Relaxed surfaces of HO12ScHf5 (P21/c)

Miller indices refer to the conventional cell with roughly a = 30.4 Å, b = 5.2 Å, c = 5.3 Å, beta = 90.2°. A slab's termination, or an adsorbate's site, needn't be the most stable one. Unless it was free, the lattice is the bulk crystal's, which may come from another functional.

A (101) slab (8 H, 40 Hf, 96 O and 8 Sc atoms), relaxed in r2SCAN with the first 62 atoms held:
152
Lattice="5.1807 0 0 0 30.8772 0 0 0 25.5171" pbc="T T F"
O 4.047 1.293 10.822
O 4.31 16.863 10.947
O 4.31 21.974 10.898
O 4.314 27.088 10.855
O 4.31 11.752 10.996
O 4.32 6.646 11.054
Hf 0.218 25.369 11.148
Sc 0.215 30.325 11.148
Hf 0.218 15.147 11.247
Hf 0.218 20.258 11.197
Hf 0.216 4.92 11.328
Hf 0.218 10.036 11.295
Hf 2.808 23.159 11.607
Hf 2.806 28.276 11.574
Hf 2.808 12.937 11.705
Hf 2.808 18.048 11.656
Sc 2.805 2.87 11.754
Hf 2.809 7.827 11.754
O 1.729 26.549 11.849
O 1.72 21.444 11.906
O 1.724 6.108 12.047
O 1.72 11.221 12.004
O 1.72 16.333 11.955
O 1.456 1.025 12.08
H 0.9 1.662 12.544
O 3.925 19.63 12.616
O 3.926 24.741 12.568
O 3.91 29.882 12.577
O 3.925 9.409 12.714
O 3.925 14.519 12.665
O 1.263 29.343 12.73
O 3.918 4.316 12.787
O 1.256 24.25 12.803
O 1.271 3.777 12.94
O 1.255 8.918 12.95
O 1.256 14.029 12.901
O 1.256 19.14 12.852
H 4.281 1.12 12.973
O 3.724 1.757 13.437
O 3.461 22.438 13.513
O 3.457 27.551 13.47
O 3.461 12.216 13.611
O 3.461 17.326 13.562
O 3.451 7.11 13.668
Hf 2.372 20.722 13.812
Hf 2.372 25.832 13.763
Sc 2.375 30.789 13.763
Hf 2.374 5.384 13.943
Hf 2.372 10.5 13.91
Hf 2.372 15.611 13.861
Hf 4.963 23.623 14.222
Hf 4.965 28.739 14.189
Hf 4.963 13.401 14.32
Hf 4.963 18.512 14.271
Sc 4.966 3.334 14.369
Hf 4.962 8.291 14.369
O 0.87 21.907 14.521
O 0.861 27.013 14.464
O 0.87 11.685 14.619
O 0.871 16.796 14.57
O 1.134 1.489 14.695
O 0.866 6.571 14.662
O 0.737 28.775 7.635
H 3.262 2.013 7.674
O 0.974 23.708 7.69
O 1.692 3.498 7.751
O 1.189 8.519 7.831
O 1.081 13.565 7.8
O 1.034 18.642 7.753
O 4.001 1.561 8.106
O 3.524 21.463 8.117
O 3.368 26.575 8.068
O 3.763 6.335 8.186
O 3.625 11.318 8.194
O 3.571 16.381 8.165
Hf 2.231 24.936 8.603
Sc 2.07 29.725 8.586
Hf 2.347 14.798 8.706
Hf 2.305 19.873 8.655
Hf 2.423 9.752 8.761
Sc 0.378 2.565 8.899
Hf 2.645 4.796 8.85
Hf 4.936 22.627 8.904
Hf 4.803 27.684 8.874
Hf 5.171 7.432 9.048
Hf 5.042 12.468 9.005
Hf 4.988 17.545 8.954
O 0.868 26.147 9.275
O 1.298 0.629 9.367
O 0.999 16.007 9.409
O 0.964 21.094 9.352
O 1.124 5.871 9.504
O 1.041 10.928 9.465
O 3.772 29.32 9.747
O 3.874 19.143 9.844
O 3.832 24.235 9.787
H 2.039 0.918 9.928
H 3.867 1.261 9.854
O 3.961 8.974 9.939
O 3.902 14.05 9.893
O 4.139 3.915 9.951
O 1.276 28.881 10.212
O 1.373 18.755 10.312
O 1.345 23.842 10.266
O 1.528 3.514 10.373
O 1.432 8.581 10.402
O 1.391 13.66 10.357
O 3.749 25.078 15.115
O 3.653 30.145 15.144
O 3.808 14.904 15.205
O 3.79 19.999 15.16
O 3.905 4.778 15.305
O 3.836 9.817 15.251
H 3.142 1.864 15.589
O 1.278 19.609 15.624
O 1.22 24.685 15.578
O 1.042 29.744 15.566
H 1.313 1.521 15.663
O 1.348 9.424 15.73
O 1.306 14.516 15.673
O 1.409 4.339 15.77
O 4.056 27.789 16.013
O 4.182 17.652 16.108
O 4.14 22.731 16.052
O 3.883 2.153 16.151
O 4.312 7.512 16.242
O 4.216 12.565 16.165
Hf 0.139 21.192 16.512
Hf 0.01 26.227 16.469
Sc 4.803 0.217 16.618
Hf 0.378 5.975 16.643
Hf 0.244 11.033 16.613
Hf 0.193 16.114 16.563
Hf 2.535 28.863 16.667
Hf 2.834 18.861 16.811
Hf 2.758 23.907 16.756
Sc 3.11 3.934 16.931
Hf 2.95 8.723 16.914
Hf 2.876 13.786 16.862
O 1.556 22.342 17.323
O 1.418 27.324 17.331
O 1.179 1.221 17.411
O 1.812 7.084 17.449
O 1.656 12.196 17.4
O 1.61 17.279 17.352
O 4.1 20.094 17.717
O 3.992 25.14 17.686
H 1.918 0.769 17.843
O 4.207 9.951 17.828
O 4.147 15.017 17.764
O 3.488 30.161 17.766
O 4.444 4.885 17.882

A (101) slab (8 H, 40 Hf, 96 O and 8 Sc atoms), relaxed in r2SCAN with the first 66 atoms held:
152
Lattice="5.1807 0 0 0 30.8772 0 0 0 26.4205" pbc="T T F"
O 3.847 14.983 11.026
O 3.853 4.779 11.148
O 3.846 9.872 11.076
O 1.327 29.807 11.091
O 1.334 19.603 11.213
O 1.334 24.714 11.164
H 3.491 1.583 11.334
O 1.32 4.241 11.301
O 1.335 9.381 11.311
O 1.334 14.492 11.262
O 4.047 2.221 11.799
O 4.314 28.015 11.832
O 4.31 17.79 11.923
O 4.31 22.901 11.874
O 4.32 7.574 12.03
O 4.31 12.679 11.972
Sc 0.215 0.375 12.124
Hf 0.218 26.296 12.124
Hf 0.218 16.075 12.223
Hf 0.218 21.186 12.173
Hf 0.216 5.847 12.304
Hf 0.218 10.963 12.271
Hf 2.808 18.976 12.632
Hf 2.808 24.087 12.583
Hf 2.806 29.203 12.55
Sc 2.805 3.798 12.73
Hf 2.809 8.754 12.73
Hf 2.808 13.865 12.681
O 1.729 27.477 12.825
O 1.72 17.26 12.931
O 1.72 22.371 12.882
O 1.724 7.035 13.023
O 1.72 12.149 12.98
O 1.456 1.952 13.056
H 0.9 2.589 13.52
O 3.926 25.669 13.544
O 3.925 15.447 13.641
O 3.925 20.558 13.592
O 3.91 30.809 13.554
O 3.925 10.336 13.691
O 1.263 30.271 13.706
O 3.918 5.243 13.763
O 1.256 20.067 13.828
O 1.256 25.178 13.779
H 4.281 2.047 13.949
O 1.271 4.705 13.916
O 1.255 9.845 13.926
O 1.256 14.956 13.877
O 3.724 2.684 14.414
O 3.457 28.479 14.447
O 3.461 18.254 14.538
O 3.461 23.365 14.489
O 3.451 8.037 14.645
O 3.461 13.143 14.587
Sc 2.375 0.839 14.739
Hf 2.372 26.76 14.739
Hf 2.372 16.538 14.838
Hf 2.372 21.649 14.788
Hf 2.374 6.311 14.919
Hf 2.372 11.427 14.886
Hf 4.963 19.439 15.247
Hf 4.963 24.55 15.198
Hf 4.965 29.667 15.165
Sc 4.966 4.261 15.345
Hf 4.962 9.218 15.345
Hf 4.963 14.328 15.296
H 1.282 0.509 7.042
O 1.986 0.998 7.477
Sc 2.677 2.881 7.926
O 3.864 4.294 8.575
O 0.948 24.659 8.631
O 0.496 29.926 8.616
O 1.358 4.024 8.693
O 0.998 19.555 8.69
H 4.49 0.964 8.828
O 1.063 9.378 8.803
O 1.007 14.47 8.765
O 3.914 1.702 9.088
O 3.509 22.382 9.103
O 3.343 27.556 9.078
O 3.558 12.183 9.237
O 3.553 17.247 9.171
O 3.546 7.214 9.299
Sc 2.068 30.779 9.418
Hf 2.278 20.771 9.609
Hf 2.217 25.876 9.565
Hf 2.594 5.495 9.727
Hf 2.309 15.661 9.695
Hf 2.346 10.567 9.75
Hf 4.974 18.449 9.923
Hf 4.936 23.556 9.867
Hf 4.8 28.672 9.886
Sc 5.062 3.398 10
Hf 4.997 13.355 10.007
Hf 5.084 8.251 10.063
O 0.847 27.078 10.243
O 0.945 21.995 10.322
O 1.183 1.556 10.357
O 0.958 6.594 10.37
O 0.982 11.785 10.421
O 0.977 16.893 10.376
O 3.845 20.058 10.82
O 3.822 25.168 10.766
O 3.783 30.302 10.821
H 1.735 2.106 10.929
O 0.886 22.837 15.545
O 0.89 27.95 15.528
O 0.901 12.635 15.637
O 0.891 17.736 15.589
O 1.031 7.655 15.656
O 1.136 2.34 15.815
O 3.67 0.185 16.086
O 3.79 20.929 16.131
O 3.755 26.012 16.084
H 1.759 2.95 16.238
O 3.838 10.731 16.222
O 3.806 15.831 16.181
O 3.995 5.819 16.288
O 1.359 5.244 16.49
O 1.055 30.689 16.547
O 1.273 20.535 16.605
O 1.219 25.615 16.563
O 1.346 10.362 16.706
O 1.298 15.444 16.653
O 4.134 23.657 17.027
O 4.045 28.72 16.995
O 4.195 13.475 17.138
O 4.17 18.574 17.082
O 4.188 3.143 17.207
O 4.326 8.396 17.203
Hf 0.43 6.815 17.331
Sc 4.753 1.228 17.374
Hf 0.134 22.115 17.502
Hf 0.02 27.168 17.464
H 3.538 3.72 17.618
Hf 0.225 11.942 17.604
Hf 0.18 17.033 17.552
Hf 2.752 24.825 17.736
Hf 2.545 29.803 17.661
Hf 2.856 14.691 17.84
Hf 2.819 19.772 17.791
Hf 2.929 9.583 17.862
O 1.544 23.28 18.322
O 1.748 7.972 18.364
O 1.621 13.134 18.404
O 1.591 18.214 18.353
O 1.404 28.297 18.351
O 3.552 0.291 18.644
O 4.125 15.935 18.741
O 4.083 21.018 18.693
O 3.982 26.075 18.66
O 4.168 10.835 18.791

A (201) slab (12 H, 60 Hf, 144 O and 12 Sc atoms), relaxed in r2SCAN with the first 132 atoms held:
228
Lattice="5.1807 0 0 0 32.2317 0 0 0 32.3518" pbc="T T F"
O 3.724 3.117 11.776
O 1.334 16.021 11.761
O 4.31 19.382 11.878
O 1.72 24.058 12.081
O 0.866 8.066 12.203
O 3.926 27.419 12.199
O 3.846 11.432 12.326
Sc 2.375 1.349 12.397
Sc 4.966 4.824 12.439
Hf 2.808 20.667 12.385
Hf 0.218 17.738 12.452
O 1.256 26.973 12.51
O 1.335 10.985 12.638
O 3.457 30.338 12.634
O 4.31 14.347 12.756
O 1.72 19.023 12.959
O 1.134 3.056 13.06
O 3.925 22.384 13.075
Hf 4.965 31.627 13.15
O 3.853 6.418 13.224
Hf 2.372 28.689 13.201
Hf 0.218 12.702 13.329
Hf 2.808 15.631 13.262
H 1.69 3.76 13.415
O 1.256 21.938 13.388
O 1.32 5.911 13.462
O 3.461 25.299 13.505
O 4.32 9.318 13.641
O 0.861 29.968 13.701
O 1.72 13.987 13.836
O 3.861 1.143 13.879
H 3.491 3.295 13.927
O 3.925 17.348 13.953
Hf 4.963 26.584 14.012
O 1.327 0.637 14.117
Hf 2.809 10.597 14.14
Hf 2.372 23.655 14.079
Hf 0.216 7.659 14.192
O 4.047 3.998 14.281
O 1.256 16.903 14.266
O 3.461 20.264 14.383
O 0.87 24.94 14.586
O 1.724 8.948 14.708
O 3.845 28.301 14.704
O 3.925 12.313 14.831
Sc 0.215 2.231 14.902
Sc 2.805 5.706 14.945
Hf 4.963 21.549 14.89
Hf 2.372 18.62 14.957
O 1.334 27.855 15.015
O 1.255 11.867 15.143
O 4.314 31.22 15.139
O 3.461 15.229 15.261
O 0.871 19.904 15.464
O 1.456 3.938 15.565
O 3.846 23.266 15.581
Hf 2.806 0.277 15.655
O 3.918 7.3 15.73
Hf 0.218 29.571 15.706
Hf 2.372 13.584 15.834
Hf 4.963 16.513 15.768
H 0.9 4.642 15.92
O 1.334 22.82 15.893
O 1.271 6.793 15.967
O 4.31 26.181 16.01
O 3.451 10.2 16.146
O 1.729 30.85 16.206
O 0.87 14.869 16.341
O 3.91 2.025 16.384
H 4.281 4.176 16.432
O 3.847 18.23 16.458
Hf 2.808 27.466 16.517
O 1.263 1.518 16.622
Hf 4.962 11.479 16.646
Hf 0.218 24.537 16.584
Hf 2.374 8.541 16.697
O 3.724 4.88 16.786
O 1.334 17.784 16.771
O 4.31 21.146 16.888
O 1.72 25.821 17.091
O 0.866 9.83 17.213
O 3.926 29.183 17.209
O 3.846 13.195 17.337
Sc 2.375 3.112 17.407
Sc 4.966 6.588 17.45
Hf 2.808 22.43 17.395
Hf 0.218 19.501 17.462
O 1.256 28.736 17.52
O 1.335 12.749 17.648
O 3.457 32.102 17.644
O 4.31 16.11 17.766
O 1.72 20.786 17.969
O 1.134 4.82 18.07
O 3.925 24.147 18.086
Hf 4.965 1.159 18.16
O 3.853 8.182 18.235
Hf 2.372 30.453 18.211
Hf 0.218 14.466 18.34
Hf 2.808 17.395 18.273
H 1.69 5.524 18.425
O 1.256 23.702 18.399
O 1.32 7.675 18.472
O 3.461 27.063 18.515
O 4.32 11.082 18.651
O 0.861 31.732 18.711
O 1.72 15.75 18.846
O 3.861 2.907 18.89
H 3.491 5.058 18.937
O 3.925 19.112 18.963
Hf 4.963 28.348 19.022
O 1.327 2.4 19.127
Hf 2.372 25.419 19.089
Hf 0.216 9.423 19.202
Hf 2.809 12.36 19.151
O 4.047 5.762 19.292
O 1.256 18.666 19.276
O 3.461 22.027 19.393
O 0.87 26.703 19.596
O 1.724 10.712 19.718
O 3.845 30.065 19.714
O 3.925 14.077 19.842
Sc 0.215 3.994 19.912
Hf 4.963 23.312 19.9
Sc 2.805 7.469 19.955
Hf 2.372 20.383 19.967
O 1.334 29.618 20.025
O 4.314 0.752 20.149
O 1.255 13.631 20.153
O 3.461 16.992 20.271
O 0.871 21.668 20.474
O 1.456 5.702 20.575
O 3.846 25.029 20.591
O 3.318 28.506 7.482
O 0.935 25.65 7.567
O 3.511 23.416 8.317
Hf 2.151 27.027 8.295
Hf 4.567 29.789 8.378
H 3.333 1.952 8.52
O 1.005 20.601 8.45
O 0.775 28.352 8.769
Hf 4.887 24.72 8.91
O 3.636 31.529 8.882
O 3.941 2.381 9.133
Hf 2.276 21.963 9.136
O 3.538 18.421 9.229
O 0.991 31.107 9.179
O 1.006 15.572 9.282
O 3.752 26.416 9.53
O 0.955 23.311 9.618
Sc 5.115 0.482 9.812
Hf 4.951 19.699 9.804
H 0.53 2.837 9.864
Hf 2.289 16.911 9.993
O 3.561 13.365 10.126
O 1.279 26.19 10.1
O 3.951 29.282 10.146
O 1.248 2.26 10.17
Sc 2.746 3.988 10.196
O 1.018 10.557 10.172
O 3.853 21.435 10.427
O 0.976 18.255 10.505
Hf 2.544 30.849 10.579
Hf 4.982 14.664 10.678
O 3.845 5.5 10.784
Hf 0.174 27.81 10.756
Hf 2.32 11.87 10.903
O 1.348 5.165 10.964
O 3.473 8.494 11.039
O 1.357 21.152 10.955
O 4.265 24.382 10.967
O 3.851 16.408 11.302
O 1.531 29.172 11.267
O 3.792 0.259 11.351
O 0.987 13.207 11.375
H 4.409 2.509 11.464
Hf 2.788 25.681 11.485
Hf 5.023 9.646 11.593
Hf 0.213 22.78 11.589
O 1.164 32.122 11.596
Hf 2.517 6.816 11.706
Hf 2.663 2.002 20.646
O 4.016 8.927 20.756
Hf 4.967 18.269 20.763
Hf 0.158 31.404 20.759
H 0.772 6.309 20.888
Hf 2.393 15.369 20.867
O 1.389 8.559 21.001
O 4.194 27.843 20.976
O 3.65 11.878 21.085
O 1.33 24.642 21.05
O 1.708 0.324 21.313
O 3.833 3.653 21.388
O 0.916 16.668 21.385
O 3.824 19.898 21.396
Hf 2.86 29.18 21.449
O 1.335 3.318 21.567
Hf 5.007 13.24 21.596
Hf 0.199 26.386 21.674
Hf 2.637 10.201 21.773
O 4.205 22.795 21.847
O 1.328 19.615 21.924
Sc 2.434 4.83 22.156
O 3.933 6.558 22.182
O 1.23 11.768 22.205
O 1.62 27.685 22.225
O 4.163 30.493 22.18
O 3.902 14.86 22.251
Hf 2.892 24.139 22.359
H 4.651 5.981 22.488
Sc 0.066 8.336 22.54
Hf 0.23 21.351 22.548
O 4.225 17.739 22.733
O 1.429 14.634 22.822
O 1.643 22.629 23.123
O 4.175 25.478 23.07
O 1.24 6.438 23.218
O 4.19 9.943 23.172
Hf 2.905 19.087 23.216
Hf 0.294 16.33 23.442
O 1.545 9.521 23.469
O 4.406 12.698 23.582
H 1.847 6.866 23.832
O 4.176 20.449 23.902
Hf 0.614 11.261 23.973
O 1.669 17.634 24.035
Hf 3.029 14.023 24.057
O 4.246 15.4 24.785
O 1.863 12.544 24.87
